Relaxed structures: I41md TaAs(001) on Pnma PtSi(011)

10 cells of TaAs(001) on 3 of PtSi(011), with [010] along [01-1]; the film is strained by +1.0% and −2.1% in the plane and +0.7% along its normal. The learned potential PET-MAD placed the film on the substrate, for up to three pairs of terminations. DFT then relaxed up to 6 Å on each side of the interface, with the rest of the substrate held and the rest of the film rigid, and the same atoms of each slab alone.

The interface (40 As, 48 Pt, 48 Si and 40 Ta atoms), relaxed in r2SCAN+rVV10:
176
Lattice="0 6.9418 0 -16.8318 0 0 0 0 35.84" pbc="T T F"
Si -12.191 3.049 6.694
Si -6.581 3.049 6.694
Si -0.97 3.049 6.694
Si -13.056 6.523 6.699
Si -7.446 6.523 6.699
Si -1.835 6.523 6.699
Pt -14.03 1.65 7.507
Pt -8.42 1.65 7.507
Pt -2.809 1.65 7.507
Pt -11.225 5.12 7.511
Pt -5.614 5.12 7.511
Pt -0.003 5.12 7.511
Pt -11.267 1.035 7.745
Pt -5.656 1.035 7.745
Pt -0.045 1.035 7.745
Pt -13.986 4.506 7.741
Pt -8.376 4.506 7.741
Pt -2.765 4.506 7.741
Si -15.817 3.086 8.472
Si -10.206 3.086 8.472
Si -4.596 3.086 8.472
Si -15.046 6.557 8.476
Si -9.436 6.557 8.476
Si -3.825 6.557 8.476
Si -12.994 1.318 9.623
Si -7.383 1.318 9.623
Si -1.773 1.318 9.623
Si -12.254 4.788 9.626
Si -6.643 4.788 9.626
Si -1.032 4.788 9.626
Pt -14.026 3.368 10.493
Pt -8.416 3.368 10.493
Pt -2.805 3.368 10.493
Pt -11.223 6.839 10.496
Pt -5.612 6.839 10.496
Pt -0.002 6.839 10.496
Pt -16.81 2.785 10.757
Pt -11.199 2.785 10.757
Pt -5.589 2.785 10.757
Pt -14.05 6.256 10.755
Pt -8.439 6.256 10.755
Pt -2.829 6.256 10.755
Si -15.021 1.371 11.631
Si -9.411 1.371 11.631
Si -3.8 1.371 11.631
Si -15.837 4.842 11.631
Si -10.226 4.842 11.631
Si -4.616 4.842 11.631
Si -13.025 3.114 12.68
Si -7.382 3.127 12.678
Si -1.856 3.152 12.722
Si -12.229 6.585 12.679
Si -6.572 6.603 12.708
Si -1.042 6.603 12.691
Pt -11.254 1.7 13.499
Pt -0.073 1.728 13.494
Pt -13.995 5.168 13.508
Pt -8.356 5.192 13.483
Pt -5.639 1.727 13.572
Pt -2.78 5.217 13.633
Pt -14.054 1.124 13.823
Pt -8.422 1.146 13.786
Pt -16.824 4.619 13.779
Pt -11.195 4.595 13.824
Pt -2.869 1.13 13.896
Pt -5.563 4.585 13.87
Si -10.169 6.652 14.633
Si -15.088 3.176 14.653
Si -9.42 3.201 14.655
Si -15.831 6.676 14.659
Si -3.798 3.204 14.777
Si -4.643 6.668 14.751
Si -12.197 1.337 15.759
Si -0.969 1.529 15.8
Si -13.04 4.788 15.762
Si -7.453 4.955 15.796
Si -6.649 1.549 15.868
Si -1.775 5.07 15.92
Pt -8.464 0.122 16.492
Pt -11.266 3.39 16.477
Pt -16.809 3.641 16.498
Pt -13.941 6.859 16.473
Pt -5.68 3.6 16.715
Pt -14.064 2.733 16.785
Pt -11.18 6.195 16.766
Pt -2.636 0.17 16.879
Pt -8.5 2.955 16.88
Pt -16.674 6.496 16.914
Pt -5.742 6.477 16.92
Pt -2.706 3.032 16.971
Si -10.285 1.415 17.541
Si -14.942 4.893 17.519
Si -4.584 1.569 17.568
Si -3.846 5.087 17.583
Si -16.051 1.713 17.928
Si -9.249 5.128 17.902
Ta -14.477 6.798 19.344
Ta -0.851 3.203 19.363
Ta -10.92 3.326 19.352
Ta -7.621 3.447 19.403
Ta -7.689 6.683 19.359
Ta -0.931 6.932 19.393
Ta -4.29 3.342 19.467
Ta -10.899 6.796 19.543
Ta -4.243 6.808 19.481
Ta -14.469 3.315 19.562
As -12.683 1.577 20.276
As -6.035 1.592 20.325
As -12.692 5.06 20.269
As -2.501 5.059 20.339
As -9.22 1.619 20.414
As -2.616 1.624 20.422
As -16.157 5.084 20.408
As -5.931 5.089 20.405
As -16.065 1.556 20.564
As -9.32 5.035 20.554
Ta -12.704 3.325 22.276
Ta -5.957 3.318 22.334
Ta -2.586 3.352 22.34
Ta -12.675 6.792 22.282
Ta -5.955 6.823 22.331
Ta -2.587 6.788 22.341
Ta -9.307 3.305 22.401
Ta -16.058 3.35 22.382
Ta -16.071 6.77 22.406
Ta -9.321 6.822 22.38
As -14.351 1.586 23.329
As -11.031 1.593 23.324
As -4.272 1.599 23.327
As -0.918 1.598 23.345
As -14.346 5.06 23.325
As -11.026 5.058 23.328
As -7.624 5.071 23.341
As -4.277 5.07 23.326
As -7.622 1.591 23.351
As -0.921 5.06 23.355
Ta -16.055 1.593 25.307
Ta -12.688 1.593 25.307
Ta -9.322 1.593 25.307
Ta -5.956 1.593 25.307
Ta -2.59 1.593 25.307
Ta -16.055 5.064 25.307
Ta -12.688 5.064 25.307
Ta -9.322 5.064 25.307
Ta -5.956 5.064 25.307
Ta -2.59 5.064 25.307
As -14.371 3.328 26.288
As -11.005 3.328 26.288
As -7.639 3.328 26.288
As -4.272 3.328 26.288
As -0.906 3.328 26.288
As -14.371 6.799 26.288
As -11.005 6.799 26.288
As -7.639 6.799 26.288
As -4.272 6.799 26.288
As -0.906 6.799 26.288
Ta -14.37 1.59 28.284
Ta -11.004 1.59 28.284
Ta -7.637 1.59 28.284
Ta -4.271 1.59 28.284
Ta -0.905 1.59 28.284
Ta -14.37 5.061 28.284
Ta -11.004 5.061 28.284
Ta -7.637 5.061 28.284
Ta -4.271 5.061 28.284
Ta -0.905 5.061 28.284
As -16.056 3.324 29.258
As -12.689 3.324 29.258
As -9.323 3.324 29.258
As -5.957 3.324 29.258
As -2.59 3.324 29.258
As -16.056 6.795 29.258
As -12.689 6.795 29.258
As -9.323 6.795 29.258
As -5.957 6.795 29.258
As -2.59 6.795 29.258

The strained slab of I41md TaAs(001) alone (40 As and 40 Ta atoms), relaxed in r2SCAN+rVV10:
80
Lattice="0 6.9418 0 -16.8318 0 0 0 0 24" pbc="T T F"
As -16.201 1.564 6.362
As -5.816 1.564 6.361
As -16.201 5.035 6.362
As -5.816 5.035 6.361
Ta -4.453 3.299 7.785
Ta -0.732 3.299 7.786
Ta -4.454 6.77 7.787
Ta -0.732 6.77 7.785
Ta -14.914 3.299 7.889
Ta -7.103 3.299 7.889
Ta -14.914 6.77 7.889
Ta -7.104 6.77 7.887
Ta -11.008 3.299 8.138
Ta -11.008 6.77 8.138
As -12.932 1.563 8.371
As -9.084 1.564 8.372
As -12.932 5.035 8.371
As -9.084 5.034 8.372
As -2.593 1.563 8.502
As -2.593 5.035 8.502
Ta -16.073 3.298 10.39
Ta -12.699 3.299 10.407
Ta -9.317 3.299 10.407
Ta -5.943 3.298 10.391
Ta -16.073 6.769 10.391
Ta -12.699 6.77 10.407
Ta -9.317 6.77 10.407
Ta -5.943 6.769 10.39
Ta -2.592 3.299 10.473
Ta -2.592 6.77 10.473
As -14.414 1.563 11.412
As -11.008 1.563 11.434
As -7.601 1.563 11.412
As -4.298 1.563 11.417
As -0.885 1.563 11.417
As -14.414 5.034 11.412
As -11.008 5.034 11.434
As -7.601 5.034 11.412
As -4.298 5.034 11.417
As -0.885 5.034 11.417
Ta -16.057 1.563 13.42
Ta -12.691 1.563 13.42
Ta -9.325 1.563 13.42
Ta -5.958 1.563 13.42
Ta -2.592 1.563 13.42
Ta -16.057 5.034 13.42
Ta -12.691 5.034 13.42
Ta -9.325 5.034 13.42
Ta -5.958 5.034 13.42
Ta -2.592 5.034 13.42
As -14.374 3.298 14.4
As -11.007 3.298 14.4
As -7.641 3.298 14.4
As -4.275 3.298 14.4
As -0.908 3.298 14.4
As -14.374 6.769 14.4
As -11.007 6.769 14.4
As -7.641 6.769 14.4
As -4.275 6.769 14.4
As -0.908 6.769 14.4
Ta -14.373 1.56 16.396
Ta -11.006 1.56 16.396
Ta -7.64 1.56 16.396
Ta -4.274 1.56 16.396
Ta -0.907 1.56 16.396
Ta -14.373 5.031 16.396
Ta -11.006 5.031 16.396
Ta -7.64 5.031 16.396
Ta -4.274 5.031 16.396
Ta -0.907 5.031 16.396
As -16.058 3.295 17.37
As -12.692 3.295 17.37
As -9.325 3.295 17.37
As -5.959 3.295 17.37
As -2.593 3.295 17.37
As -16.058 6.766 17.37
As -12.692 6.766 17.37
As -9.325 6.766 17.37
As -5.959 6.766 17.37
As -2.593 6.766 17.37
